Relaxed structures from a DFT study of these cases:
- Zn on Ti's site in TiSi2 (Fddd)
- Zn on Si's site in TiSi2 (Fddd)

They can include metastable forms and reference structures, such as a clean host or a free molecule. Learned potentials proposed many of the starting structures, and made any amorphous part.

A periodic cell (Si128Ti63Zn), relaxed in r2SCAN:
192
Lattice="9.5576 8.2293 8.5228 -9.5576 -8.2293 8.5228 9.5576 -8.2293 -8.5228" pbc="T T T"
Si 8.362 -8.95 -6.394
Ti 8.366 -6.186 -6.392
Si 4.781 -11.011 -4.262
Si 7.169 -9.568 -4.263
Ti 4.779 -8.229 -4.261
Si 7.168 -6.898 -4.262
Si 4.781 -5.45 -4.262
Si 9.55 -5.438 -4.264
Ti 11.934 -4.123 -4.26
Si 3.582 -13.058 -2.135
Ti 3.579 -10.278 -2.138
Si 5.98 -8.943 -2.137
Si 3.582 -7.51 -2.134
Si 8.368 -7.504 -2.131
Ti 5.978 -6.172 -2.13
Ti 10.754 -6.159 -2.138
Si 3.584 -4.829 -2.133
Si 8.365 -4.829 -2.127
Si 13.14 -4.834 -2.127
Si 5.976 -3.385 -2.131
Si 10.755 -3.378 -2.113
Ti 13.137 -2.066 -2.123
Ti 8.368 -2.049 -2.123
Si 2.397 -13.667 0.002
Ti 0.013 -12.353 -0.001
Ti 4.763 -12.328 0.008
Si 2.399 -11.056 -0.04
Si 4.787 -9.578 -0.018
Ti 2.377 -8.221 -0.001
Ti 7.17 -8.222 -0.005
Si 4.776 -6.883 0
Si 9.561 -6.892 -0.002
Si 11.946 -5.454 0.001
Si 2.388 -5.443 -0.005
Si 7.167 -5.447 0.001
Ti 4.777 -4.115 -0.002
Ti 9.555 -4.117 0.009
Si 2.39 -2.774 -0.001
Si 7.166 -2.782 0.001
Si 11.952 -2.78 0.01
Si 4.778 -1.339 0.001
Si 9.553 -1.335 0.01
Si 14.339 -1.332 0.001
Ti 2.391 -0.009 -0.003
Ti 7.168 0 0
Ti 11.949 0.002 0.009
Si 1.195 -13.196 2.131
Si -1.281 -11.696 2.095
Zn 1.195 -10.287 2.131
Ti 5.959 -10.287 2.131
Si 3.67 -8.877 2.095
Si 8.36 -8.946 2.127
Si 5.978 -7.497 2.13
Si 1.195 -7.377 2.131
Ti -1.192 -6.157 2.131
Ti 3.581 -6.157 2.13
Ti 8.362 -6.171 2.13
Si 1.195 -4.821 2.131
Si 5.973 -4.836 2.132
Si 10.752 -4.835 2.131
Si -1.195 -3.394 2.132
Si 3.585 -3.394 2.129
Si 8.359 -3.393 2.132
Si 13.145 -3.393 2.13
Ti 1.195 -2.057 2.131
Ti 5.975 -2.057 2.131
Ti 10.752 -2.057 2.131
Ti 15.53 -2.057 2.131
Si 3.585 -0.721 2.132
Si 8.359 -0.722 2.13
Si 13.145 -0.722 2.132
Si 1.195 0.707 2.131
Si 5.973 0.721 2.13
Si 10.752 0.72 2.131
Si 15.531 0.721 2.132
Ti 3.581 2.043 2.131
Ti 8.362 2.057 2.131
Ti 13.142 2.057 2.13
Si 3.67 -11.696 2.166
Si -1.281 -8.877 2.166
Ti -2.374 -12.328 4.253
Si -0.01 -11.056 4.301
Si 4.787 -10.996 4.279
Si -2.398 -9.578 4.279
Si 7.175 -9.567 4.256
Si 2.399 -9.517 4.301
Ti -4.781 -8.222 4.266
Ti 0.013 -8.221 4.262
Ti 4.763 -8.245 4.253
Ti 9.554 -8.231 4.259
Si -2.386 -6.883 4.261
Si 2.397 -6.906 4.259
Si 7.166 -6.894 4.261
Si 9.558 -5.454 4.26
Si -4.778 -5.447 4.26
Si 0.001 -5.443 4.267
Si 4.779 -5.446 4.261
Ti -2.388 -4.115 4.263
Ti 2.391 -4.105 4.264
Ti 7.168 -4.114 4.262
Ti 11.949 -4.117 4.252
Si -0.001 -2.774 4.263
Si 4.778 -2.776 4.26
Si 9.553 -2.78 4.251
Si 2.39 -1.341 4.263
Si 7.166 -1.332 4.261
Si 11.952 -1.335 4.251
Ti -0.002 -0.009 4.264
Ti 4.777 0.001 4.263
Ti 9.555 0.002 4.252
Si 2.388 1.328 4.267
Si 7.167 1.332 4.26
Si 11.946 1.339 4.26
Si 4.776 2.769 4.261
Si 9.561 2.778 4.264
Ti 7.17 4.107 4.266
Ti -5.973 -10.283 6.391
Si 1.192 -8.966 6.409
Si 5.971 -8.958 6.392
Si -3.59 -8.943 6.398
Si -5.979 -7.504 6.393
Si -1.193 -7.51 6.395
Si 3.582 -7.515 6.396
Si 8.363 -7.515 6.389
Ti -3.588 -6.172 6.391
Ti 1.193 -6.185 6.385
Ti 5.969 -6.172 6.393
Ti 10.751 -6.159 6.4
Si -1.195 -4.829 6.395
Si 3.578 -4.84 6.392
Si 8.365 -4.834 6.389
Si -3.587 -3.385 6.392
Si 1.195 -3.396 6.395
Si 5.967 -3.401 6.386
Si 10.749 -3.378 6.375
Ti -1.195 -2.054 6.393
Ti 3.584 -2.061 6.393
Ti 8.368 -2.066 6.384
Si 1.195 -0.718 6.395
Si 5.976 -0.729 6.392
Si 10.755 -0.737 6.375
Si 3.584 0.715 6.395
Si 8.365 0.714 6.388
Ti 10.754 2.044 6.4
Ti 5.978 2.057 6.391
Si 8.368 3.389 6.393
Si 5.98 4.828 6.398
Si 10.752 4.833 6.39
Ti 8.363 6.168 6.391
Ti 7.17 -8.229 8.521
Si -4.779 -6.898 8.524
Si 0.001 -6.89 8.524
Si 4.78 -6.897 8.524
Si 9.559 -6.901 8.518
Si 2.386 -5.452 8.52
Si 7.171 -5.46 8.523
Si -2.392 -5.45 8.523
Ti -0.004 -4.113 8.525
Ti 4.777 -4.122 8.518
Si -2.383 -2.777 8.528
Si 2.39 -2.779 8.525
Si 7.16 -2.766 8.505
Si -0.001 -1.335 8.525
Si 4.772 -1.338 8.528
Si 9.548 -1.288 8.483
Ti 2.393 -0.001 8.525
Ti 7.184 -0.016 8.531
Si 4.781 1.335 8.523
Si 9.55 1.323 8.525
Si 7.168 2.783 8.524
Ti 4.779 4.115 8.522
Ti 9.556 4.124 8.52
Si 7.169 5.454 8.524
Si 9.557 6.889 8.521
Si 3.587 -3.398 10.65
Si -3.579 -4.847 10.654
Si 1.195 -4.834 10.654
Si 5.969 -4.847 10.653
Si -1.197 -3.398 10.657
Ti 1.195 -2.057 10.654
Ti 5.988 -2.057 10.654
Si 3.587 -0.716 10.657
Si 1.195 0.72 10.654
Si 5.969 0.732 10.654
Ti 3.585 2.058 10.654
Si 5.974 3.393 10.653
Ti 2.393 -4.113 12.782
Si -0.001 -2.779 12.782
Si 4.772 -2.777 12.779
Si 2.39 -1.335 12.782
Si 2.386 1.337 12.787
Si 1.195 -0.718 14.912

A periodic cell (Si127Ti64Zn), relaxed in r2SCAN:
192
Lattice="9.5576 8.2293 8.5228 -9.5576 -8.2293 8.5228 9.5576 -8.2293 -8.5228" pbc="T T T"
Si 8.418 -8.912 -6.389
Si 4.779 -11.006 -4.261
Si 7.173 -9.565 -4.267
Ti 4.776 -8.23 -4.26
Si 7.166 -6.9 -4.254
Si 9.577 -5.494 -4.279
Ti 7.167 -4.122 -4.266
Ti 9.534 -8.241 -4.198
Si 3.579 -13.064 -2.123
Ti 3.582 -10.288 -2.129
Si 5.972 -8.953 -2.129
Si 3.583 -7.51 -2.129
Si 8.354 -7.504 -2.11
Ti 5.97 -6.17 -2.128
Ti 10.751 -6.17 -2.119
Si 3.583 -4.834 -2.132
Si 8.368 -4.835 -2.138
Si 13.145 -4.832 -2.128
Si 5.977 -3.395 -2.132
Si 10.753 -3.397 -2.133
Ti 8.365 -2.059 -2.132
Ti 13.143 -2.056 -2.131
Si 2.37 -13.723 0.017
Ti -0.004 -12.342 0.002
Si 2.388 -11.011 0.001
Si 0 -9.567 0.001
Si 4.777 -9.569 0.002
Ti 2.389 -8.232 0
Ti 7.163 -8.231 0.008
Si 0.001 -6.893 0
Si 4.778 -6.897 0.001
Si 9.556 -6.892 0.007
Si 2.392 -5.456 0
Si 7.171 -5.452 -0.001
Si 11.949 -5.45 0.003
Ti 0.004 -4.112 0.006
Ti 4.782 -4.119 -0.003
Ti 9.557 -4.116 -0.001
Si 2.396 -2.781 -0.006
Si 7.168 -2.776 0
Si 11.947 -2.777 0
Si 0.021 -1.317 0.013
Si 4.774 -1.336 0.005
Si 9.558 -1.338 -0.001
Si 14.336 -1.337 0
Ti 7.171 -0.001 -0.002
Ti 11.946 -0.001 -0.001
Ti 16.722 -0.006 0.003
Ti -1.23 -14.38 2.127
Si 1.195 -13.073 2.131
Si -1.194 -11.622 2.132
Si 3.583 -11.622 2.13
Ti 1.195 -10.288 2.131
Ti 5.974 -10.285 2.133
Si -1.194 -8.952 2.13
Si 3.584 -8.952 2.132
Si 8.363 -8.948 2.132
Si 1.195 -7.512 2.131
Si 5.972 -7.508 2.134
Ti -1.194 -6.175 2.131
Ti 3.584 -6.175 2.13
Ti 8.361 -6.172 2.133
Si 1.195 -4.857 2.131
Si 5.973 -4.835 2.129
Si 10.752 -4.833 2.131
Si -1.199 -3.394 2.136
Si 3.588 -3.394 2.126
Si 8.364 -3.395 2.129
Si 13.14 -3.395 2.132
Ti 1.195 -2.12 2.131
Ti 5.972 -2.054 2.131
Ti 10.752 -2.056 2.131
Ti 15.533 -2.054 2.13
Si 3.529 -0.683 2.127
Si 8.363 -0.72 2.131
Si 13.141 -0.72 2.13
Zn 1.195 0.695 2.131
Si 5.973 0.719 2.127
Si 10.752 0.72 2.131
Si 15.532 0.719 2.134
Ti 8.365 2.056 2.131
Ti 13.14 2.056 2.13
Si 2.369 -1.317 4.248
Ti 2.393 -12.342 4.26
Si 0.002 -11.011 4.261
Si 4.782 -11.005 4.263
Si -2.387 -9.569 4.26
Si 2.389 -9.567 4.261
Si 7.169 -9.564 4.265
Ti 0 -8.232 4.261
Ti 4.778 -8.229 4.263
Ti 9.554 -8.226 4.256
Si -2.388 -6.897 4.26
Si 2.388 -6.893 4.261
Si 7.168 -6.891 4.263
Si -4.782 -5.452 4.263
Si -0.002 -5.456 4.261
Si 9.556 -5.45 4.258
Si 4.777 -5.447 4.258
Ti -2.392 -4.119 4.265
Ti 2.386 -4.112 4.255
Ti 7.166 -4.112 4.258
Ti 11.947 -4.116 4.263
Si -0.007 -2.781 4.267
Si 4.774 -2.774 4.257
Si 9.557 -2.777 4.261
Si 7.168 -1.337 4.261
Si 11.947 -1.338 4.262
Ti 4.782 -0.006 4.259
Ti 9.559 -0.001 4.262
Si 2.386 1.336 4.271
Si 7.17 1.338 4.262
Si 11.946 1.337 4.262
Si 4.783 2.773 4.271
Si 9.558 2.778 4.263
Si 14.334 2.776 4.26
Ti 7.172 4.117 4.268
Ti 11.946 4.115 4.261
Ti -5.972 -10.282 6.388
Si -3.582 -8.953 6.39
Si 1.195 -8.951 6.392
Si 5.974 -8.947 6.392
Si -5.964 -7.504 6.371
Si -1.193 -7.51 6.39
Si 3.583 -7.508 6.392
Si 8.367 -7.504 6.398
Ti -3.58 -6.17 6.389
Ti 1.194 -6.173 6.392
Ti 5.969 -6.169 6.388
Ti 10.753 -6.17 6.38
Si -1.193 -4.834 6.393
Si 3.579 -4.834 6.388
Si 8.36 -4.832 6.389
Si -3.587 -3.395 6.394
Si 1.194 -3.395 6.391
Si 5.97 -3.392 6.387
Si 10.751 -3.397 6.394
Ti -1.196 -2.053 6.396
Ti 3.581 -2.054 6.387
Ti 8.362 -2.056 6.392
Si 1.2 -0.715 6.411
Si 5.973 -0.718 6.392
Si 10.752 -0.721 6.393
Si 3.58 0.725 6.386
Si 8.364 0.721 6.392
Ti 5.978 2.06 6.396
Ti 10.753 2.056 6.392
Si 8.368 3.396 6.397
Si 5.977 4.837 6.397
Si 10.753 4.835 6.394
Ti 8.366 6.175 6.397
Ti -7.144 -8.241 8.46
Si -4.777 -6.9 8.516
Si 0.001 -6.892 8.523
Si 4.777 -6.891 8.522
Si 9.561 -6.893 8.513
Si -2.387 -5.453 8.524
Si 2.389 -5.451 8.521
Si 7.164 -5.457 8.513
Ti -4.778 -4.122 8.528
Ti 0.001 -4.114 8.524
Ti 4.775 -4.112 8.517
Si -2.388 -2.78 8.527
Si 2.388 -2.774 8.522
Si 7.165 -2.776 8.522
Si -0.001 -1.338 8.528
Si 4.778 -1.335 8.52
Ti 2.393 0.003 8.528
Ti 7.169 0.001 8.521
Si 4.779 1.339 8.521
Si 7.17 2.783 8.526
Ti 4.781 4.117 8.526
Si 7.173 5.455 8.527
Si 5.963 -4.832 10.649
Si 5.975 0.721 10.65
Ti -5.938 -6.15 10.657
Si -3.574 -4.832 10.658
Si 1.195 -4.835 10.654
Si -1.192 -3.394 10.656
Si 3.582 -3.394 10.651
Ti 1.195 -2.058 10.654
Ti 5.973 -2.056 10.652
Si 3.584 -0.719 10.652
Si 1.195 0.719 10.654
Ti 3.586 2.058 10.652
Si 5.974 3.394 10.655
Si 0.001 -2.774 12.785
Si 4.778 -2.78 12.78
Si 2.39 -1.338 12.779
Ti 4.784 -0.002 12.776
Si 2.391 1.337 12.777
Si 1.19 -0.715 14.896
